Relaxed crystal structures

VCrGeC (P-3m1), relaxed in r2SCAN:
{"group": "P-3m1", "cell": {"a": 2.999, "c": 12.213}, "sites": [["V", "2d", "1/3", "2/3", 0.0876], ["Cr", "2d", "1/3", "2/3", 0.4155], ["Ge", "2d", "1/3", "2/3", 0.7507], ["C", "1a", 0, 0, 0], ["C", "1b", 0, 0, 0.5]]}
